Relaxed structures from a DFT study of interstitial H near the interface of amorphous HfO2 on amorphous InGa3Zn2O8

They can include metastable forms and reference structures, such as a clean host or a free molecule. Learned potentials proposed many of the starting structures, and made any amorphous part.

A periodic cell (Ga60HHf80In20O320Zn40, charge +1), relaxed in HSE06:
521
Lattice="11 11 0 -11 11 0 0 0 25.96" pbc="T T T"
O 6.199 8.447 0.001
O -2.872 12.47 0.129
Ga 0.911 4.857 0.161
Ga 0.831 15.848 0.157
O 0.681 1.279 0.384
O -5.223 8.791 0.354
O 0.641 12.34 0.409
Ga 1.734 9.324 0.494
Ga -9.265 9.389 0.539
O -6.83 11.032 0.643
O 0.396 8.073 0.695
O 4.239 10.959 0.662
O 4.475 16.7 0.715
O -0.951 5.786 0.788
O 4.418 5.782 0.766
O -7.736 8.358 0.883
O 3.354 8.447 0.9
Zn -6.281 12.896 0.927
O -0.74 16.857 0.919
O 0.321 19.2 0.922
Zn 4.747 12.844 1.004
In -1.218 2.37 1.144
In -1.226 13.434 1.144
O -3.124 9.745 1.338
O 7.732 9.913 1.288
H -4.157 14.022 1.521
O 1.631 5.651 1.613
Zn -3.807 7.852 1.629
Zn -3.541 11.598 1.727
Zn 7.298 11.799 1.695
O 1.782 16.503 1.656
O -3.845 16.907 1.674
O -3.82 5.833 1.761
Zn 7.027 7.992 1.761
Ga -6.348 9.611 1.829
In -1.08 9.727 1.814
O 1.047 10.338 1.94
In -1.213 20.724 1.873
O -9.889 10.37 2.001
Ga 4.432 9.725 2.086
Ga -9.539 12.268 2.124
O -4.947 13.907 2.063
Zn 5.696 15.545 2.065
Ga 0.257 6.845 2.209
Ga 1.394 12.265 2.152
O 3.128 13.004 2.192
O 6.173 13.567 2.151
Zn -5.409 15.85 2.165
O -7.776 12.929 2.254
Ga 0.462 17.771 2.259
O 0.575 2.893 2.438
In 3.245 6.718 2.431
O 0.543 14.004 2.419
O -2.039 18.726 2.402
O -2.184 3.605 2.53
O -1.64 7.701 2.459
O -1.621 11.809 2.512
O 9.355 11.777 2.457
O -2.234 14.731 2.482
In 3.437 17.734 2.497
Ga -2.114 5.464 2.556
Ga -2.163 16.642 2.552
Zn 2.595 14.823 2.676
O 5.122 8.028 2.84
O -5.777 7.937 2.852
O -5.071 11.076 2.87
O 5.756 11 2.971
O 1.548 7.848 3.133
O 1.686 18.808 3.161
O -7.458 9.987 3.369
O 4.192 15.849 3.359
Zn 3.067 3.354 3.474
O 4.189 4.985 3.517
O -0.416 5.627 3.479
O 3.313 10.137 3.497
O -0.45 16.756 3.529
Zn 7.5 13.774 3.64
Ga -9.305 9.628 3.698
Zn -6.856 11.77 3.686
Zn 4.046 11.983 3.7
Ga 1.484 9.621 3.754
Ga 0.299 4.016 3.868
Ga 0.161 15.068 3.902
O -0.667 9.637 4.05
Zn -2.967 13.898 4.025
O -0.825 20.63 4.026
O -9.737 11.665 4.112
O 1.169 11.77 4.086
O -2.791 6.018 4.308
O -2.86 17.03 4.334
Ga -4.207 10.632 4.418
In -1.918 7.916 4.523
Ga 6.729 10.632 4.467
In -0.886 11.7 4.539
In 10.121 11.76 4.475
In -2.041 18.964 4.531
O 1.869 15.199 4.582
Ga -5.518 7.85 4.668
Ga 5.326 7.883 4.691
O -3.871 8.874 4.657
O 6.997 8.853 4.698
O 1.931 4.292 4.757
O 3.369 7.029 4.909
O 8.024 11.951 4.913
O 3.423 17.812 4.888
O -0.642 2.901 5.025
O -2.955 11.958 4.977
O -0.923 14.008 4.995
O -7.312 13.02 5.082
O 6.6 14.543 5.107
O -4.375 14.564 5.092
Ga 3.443 15.984 5.159
Ga 3.47 5.241 5.307
O 3.697 12.924 5.286
Ga -3.779 5.169 5.549
O 1.602 9.387 5.638
Ga -3.871 16.222 5.584
O 1.667 20.28 5.553
O -5.098 6.42 5.697
O 5.758 6.418 5.712
O -5.184 11.221 5.874
O 5.883 11.242 5.981
In 1.924 12.215 6.032
In -9.082 12.252 6.011
Zn -5.94 13.909 6.124
Ga 2.757 18.958 6.114
Ga 2.738 8.129 6.217
Zn 5.076 13.874 6.182
O -6.428 8.647 6.298
O 4.561 8.719 6.385
O -0.181 0.309 6.546
O -1.258 7.874 6.478
O -1.278 18.889 6.455
O -0.199 11.341 6.592
Zn 0.02 20.313 6.601
Zn -0.016 9.325 6.718
Ga 7.475 12.107 6.747
Ga -0.521 3.372 6.786
Ga -3.627 12.036 6.778
Ga -0.59 14.395 6.79
O 4.073 15.495 6.833
O 4.084 4.511 6.886
Ga -6.261 10.326 7.06
Ga 4.761 10.408 7.134
O 1.081 2.612 7.329
O -0.455 5.107 7.322
O -3.056 5.17 7.274
O 1.033 13.656 7.267
O -0.492 16.137 7.28
O -3.106 16.204 7.286
Zn -5.348 7.197 7.396
Zn 5.649 7.27 7.421
O -7.943 11.037 7.354
O 3.042 11.012 7.424
O -4.721 13.294 7.547
O -1.899 2.307 7.551
Ga -1.872 6.579 7.629
O -1.935 13.338 7.58
O 6.335 13.304 7.582
Ga -1.89 17.608 7.618
O 2.045 7.419 7.749
O 2.03 18.404 7.7
O -2.696 10.737 7.757
O 8.311 10.749 7.77
O -3.608 7.625 8.223
O 7.396 7.656 8.214
Ga 9.926 11.614 8.182
Ga -1.126 11.671 8.2
Zn 0.923 5.879 8.308
Zn 0.905 16.879 8.271
O -5.194 10.411 8.524
O 5.788 10.398 8.634
O 0.418 20.8 8.633
In -3.296 3.59 8.674
O 0.417 9.783 8.676
In -3.34 14.601 8.668
Ga 4.209 4.663 8.82
Ga -3.565 9.394 8.833
Ga 4.208 15.652 8.763
O -6.462 6.637 8.876
O 4.549 6.655 8.903
Ga 7.46 9.416 8.851
Ga -8.795 10.345 8.861
Ga 2.201 10.331 8.924
Zn 1.781 2.644 9.042
Zn 1.753 13.663 8.991
O 3.75 13.869 9.146
O -0.802 6.879 9.222
Zn -5.557 12.515 9.173
Zn 5.482 12.542 9.194
O -7.223 13.864 9.182
O -0.801 17.887 9.205
Ga 2.843 18.378 9.428
Ga 2.854 7.383 9.484
O -7.532 9.171 9.514
O 2.38 5.454 9.625
O 3.455 9.172 9.61
O -4.989 15.628 9.603
O 6.012 15.617 9.554
O 2.356 16.457 9.589
Ga -0.286 8.678 10.017
O -9.033 11.76 9.967
O 1.923 11.786 9.961
O -1.126 11.987 10.027
O 9.911 11.978 10.014
Ga -0.26 19.686 9.991
O -2.068 9.313 10.104
O 8.963 9.31 10.117
O 7.189 13.049 10.098
O -3.848 13.053 10.074
In -4.682 6.624 10.174
In 6.316 6.647 10.202
O -2.14 4.154 10.447
O -2.14 15.156 10.432
O -4.602 8.837 10.453
O 6.44 8.83 10.482
O 1.328 7.818 10.618
O 1.352 18.838 10.595
Ga -1.455 5.858 10.689
Ga -6.174 9.855 10.679
Ga 4.884 9.895 10.671
O 1.102 14.154 10.734
Ga -1.449 16.863 10.671
O 1.122 3.134 10.773
O -6.18 11.669 10.765
O 4.816 11.715 10.774
Ga 8.328 11.937 11.012
Ga -2.718 11.951 11.011
Zn -10.514 11.439 11.119
Zn 0.458 11.444 11.122
O -2.865 6.859 11.157
In -7.679 12.98 11.222
In 3.289 12.996 11.186
O -2.855 17.853 11.164
Ga 1.839 4.785 11.432
Ga 1.832 15.799 11.391
Zn -3.77 14.498 11.544
Ga -3.072 8.82 11.649
Zn 7.241 14.47 11.558
O 3.535 4.003 11.715
O -0.044 5.304 11.711
Ga 7.968 8.805 11.673
O 3.522 15.013 11.695
O -0.027 16.334 11.688
O -5.909 6.649 11.854
O 5.073 6.675 11.876
O 0.069 9.593 11.852
O 0.101 20.599 11.853
In -0.728 14.158 12.031
In -0.721 3.145 12.057
O -3.318 10.694 12.2
O 7.72 10.685 12.205
O -6.546 9.321 12.37
O 4.556 9.391 12.389
Ga 4.726 5.055 12.534
Ga 1.121 8.028 12.499
O -2.655 13.115 12.493
O 8.374 13.103 12.504
Ga 4.719 16.044 12.53
Ga 1.14 19.038 12.49
O -0.005 1.281 12.808
O 2.097 6.311 12.829
O -0.026 12.302 12.8
O 2.111 17.325 12.827
O 2.795 11.943 12.902
O -8.172 11.954 12.948
O -4.765 15.13 12.98
O 6.23 15.114 12.98
Zn -5.328 8.04 13.168
Zn 5.705 8.061 13.19
O 1.267 3.708 13.339
O -3.43 8.252 13.329
O 1.269 14.719 13.32
O -0.418 7.387 13.412
O 7.61 8.243 13.36
O -0.401 18.409 13.409
Zn -0.614 10.438 13.46
Zn 10.402 10.418 13.468
Zn -7.547 10.216 13.636
Zn 3.454 10.23 13.602
O -1.298 15.214 13.81
O -1.294 4.182 13.863
Hf 0.247 5.504 13.887
Hf 0.254 16.523 13.868
O 2.106 8.617 14.046
Hf 1.545 1.925 14.115
Hf -3.586 11.815 14.087
Hf 7.425 11.792 14.091
Hf 1.558 12.935 14.091
O 2.096 19.615 14.073
O 4.303 5.241 14.38
O 4.317 16.238 14.383
Zn -2.094 7.471 14.465
Zn -2.072 18.47 14.53
Hf 3.183 6.924 14.702
O -2.064 10.702 14.727
O 8.947 10.689 14.729
O -5.278 13.036 14.707
O 5.734 13.02 14.721
Hf 3.173 17.914 14.709
O -6.089 7.942 14.955
O 4.921 7.933 14.967
O 0.565 10.841 15.036
Hf -5.246 15.027 15.044
Hf 5.767 15.009 15.037
O -10.448 10.832 15.078
O -4.885 10.626 15.251
O 6.144 10.612 15.275
O -2.537 13.15 15.336
O 1.676 5.655 15.36
O 8.457 13.127 15.357
O 1.659 16.671 15.372
O -7.683 10.569 15.535
O 3.324 10.565 15.508
O -8.006 13.423 15.52
O 3.024 13.412 15.491
O -3.643 5.028 15.637
O -0.9 5.924 15.648
O -3.669 16.074 15.609
O -0.916 16.954 15.62
O 0.353 2.244 15.75
O 0.385 13.239 15.735
Hf -1.861 15.103 15.813
Hf -1.824 4.058 15.87
O -3.053 7.934 16.074
Hf -9.421 9.453 16.149
Hf 1.588 9.482 16.131
Hf -1.049 11.884 16.095
Hf 9.938 11.857 16.118
Hf -6.412 12.005 16.106
Hf 4.614 11.971 16.117
O -3.035 18.902 16.156
Hf 6.168 8.847 16.427
Hf -4.854 8.872 16.401
O 2.692 7.667 16.593
O 0.015 8.123 16.643
O 2.706 18.671 16.601
O -0.004 19.122 16.722
O -5.588 14.93 17.028
O 5.43 14.968 17.043
O -0.037 4.112 17.125
Hf 0.717 6.224 17.052
Hf 1.831 13.996 17.136
O -0.052 15.116 17.072
Hf 0.672 17.201 17.087
Hf 1.809 2.989 17.172
O -5.515 7.171 17.533
O -0.839 10.396 17.453
O 10.073 10.402 17.525
O 5.478 7.181 17.554
Hf -1.855 8.556 17.605
O -5.08 12.192 17.611
O 5.969 12.206 17.615
O -2.565 15.255 17.725
O -2.543 4.323 17.812
Hf -4.196 5.598 17.779
O -3.495 9.742 17.832
Hf -4.16 16.605 17.813
Hf -1.872 19.489 17.758
O -1.472 1.888 17.888
O -6.046 9.674 17.935
O 4.938 9.714 17.911
O 7.474 9.669 17.915
O -8.841 10.081 17.89
O 2.19 10.081 17.88
O -1.48 12.802 17.895
O -7.521 12.877 17.903
O 3.524 12.888 17.876
O 2.19 4.835 18.008
O 2.169 15.831 18.006
Hf -7.327 8.06 18.436
Hf 3.678 8.09 18.429
O 1.082 12.768 18.519
O 1.03 1.744 18.562
O -2.763 6.919 18.587
O -2.771 17.826 18.684
Hf -5.735 13.824 18.804
Hf 5.295 13.82 18.804
O -0.226 5.784 18.872
Hf -0.952 14.616 18.907
O -0.257 16.746 18.919
Hf -0.951 3.696 18.966
O 1.649 7.532 18.988
O 1.646 18.499 18.991
Hf -4.616 10.909 19.199
Hf 6.41 10.92 19.213
Hf 10.07 11.469 19.249
Hf -0.946 11.363 19.256
Hf -8.343 11.483 19.317
Hf 2.688 11.505 19.294
O -0.869 8.522 19.45
O -4.935 15.746 19.429
O 6.106 15.751 19.442
O -0.886 19.39 19.557
O 3.82 6.454 19.669
O 3.825 17.414 19.651
O -4.105 13.081 19.809
O 6.939 13.111 19.809
Hf 1.774 5.638 19.909
Hf 1.756 16.605 19.916
O -6.385 11.906 19.985
O 4.646 11.93 19.977
O -7.753 9.407 20.082
O 3.256 9.416 20.097
O -2.673 10.777 20.117
O 8.369 10.806 20.109
Hf -1.536 6.663 20.214
O -10.25 10.77 20.169
O 0.799 10.794 20.15
O 0.75 3.893 20.303
O 0.728 14.871 20.31
O -2.143 15.483 20.29
O -1.097 13.025 20.435
O -6.815 14.422 20.438
O 4.205 14.416 20.439
O -1.163 2.129 20.485
O -2.025 4.668 20.513
Hf 0.989 8.793 20.522
Hf -1.561 17.473 20.451
Hf 0.929 19.756 20.511
O -4.862 9.666 20.881
O 6.135 9.732 20.912
O -8.65 12.578 21.139
O 2.389 12.591 21.124
Hf 4.71 5.315 21.176
O 0.342 6.805 21.249
Hf 4.71 16.288 21.159
Hf -3.445 14.26 21.296
Hf 7.605 14.275 21.299
O 0.387 17.76 21.279
O -2.954 18.664 21.334
O -2.833 7.596 21.442
Hf 0.563 2.299 21.544
Hf 0.577 13.255 21.516
O 2.623 5.595 21.732
O 2.648 16.569 21.735
Hf -6.657 9.048 21.843
Hf -2.907 9.607 21.798
Hf 8.094 9.618 21.792
Hf 4.369 9.041 21.873
O -0.749 9.515 21.858
O -0.732 20.427 21.935
O -4.342 4.941 21.992
O -5.778 7.153 21.976
O 5.265 7.171 22.017
Hf -6.801 12.987 21.998
Hf 4.222 13 22.014
O -4.403 15.906 21.99
O 2.263 8.438 22.14
O 2.26 19.415 22.119
O -6.719 10.938 22.517
O 4.256 10.965 22.529
O -4.8 13.129 22.525
O 6.245 13.18 22.518
O -1.907 16.696 22.509
O -2.313 13.747 22.903
O -6.802 14.957 22.888
O 4.26 14.984 22.919
O -2.323 2.883 22.971
Hf -3.963 6.718 22.953
Hf -3.801 17.684 22.958
O 0.506 3.449 23.145
Hf 1.596 6.753 23.078
O 0.478 14.442 23.116
Hf 1.61 17.752 23.06
O 0.407 0.932 23.228
O 0.417 11.933 23.223
O -4 8.715 23.43
O 7.124 8.736 23.449
O 8.655 10.754 23.444
O -2.38 10.665 23.487
O -2.084 6.088 23.679
Hf -0.315 10.124 23.712
Hf -0.344 21.135 23.728
Hf -1.342 15.303 23.82
O 0.245 8.162 23.882
Hf -1.287 4.271 24.018
O -6.786 8.867 23.987
O 4.223 8.919 24.012
O -7.802 12.655 24.003
O 3.158 12.706 24.016
O 0.37 19.198 23.999
O 3.092 6.35 24.38
Hf -3.914 13.134 24.412
O 3.078 17.332 24.41
O 0.353 5.746 24.515
O 5.758 5.965 24.503
O -5.165 6.057 24.544
Hf 7.076 13.23 24.46
O 0.276 16.775 24.485
Hf -7.023 10.812 24.561
Hf 3.915 10.85 24.561
Hf 1.321 2.113 24.677
O 6.058 11.337 24.708
Hf 1.257 13.15 24.669
Hf 4.136 4.48 24.76
O -4.848 11.227 24.764
Hf 4.107 15.466 24.82
O -2.599 17.717 24.752
O -9.087 10.298 24.932
O 1.877 10.296 24.916
O -3.007 14.95 24.959
Hf 7.489 9.947 25.115
O -2.961 3.936 25.176
Hf -3.451 9.707 25.154
Hf -0.983 7.31 25.291
O -5.585 13.971 25.34
Hf -6.478 7.452 25.397
Hf 4.576 7.457 25.381
O 5.393 14.003 25.425
Hf -0.838 18.355 25.372
O -1.435 20.406 25.421
O 2.352 3.782 25.458
O -1.305 9.563 25.453
O -0.349 14.477 25.523
O 2.303 14.808 25.466
O -0.278 3.43 25.576
O -2.971 7.574 25.623
Zn -3.633 5.61 25.806
Zn -3.77 16.489 25.783
O 8.211 12.277 25.879
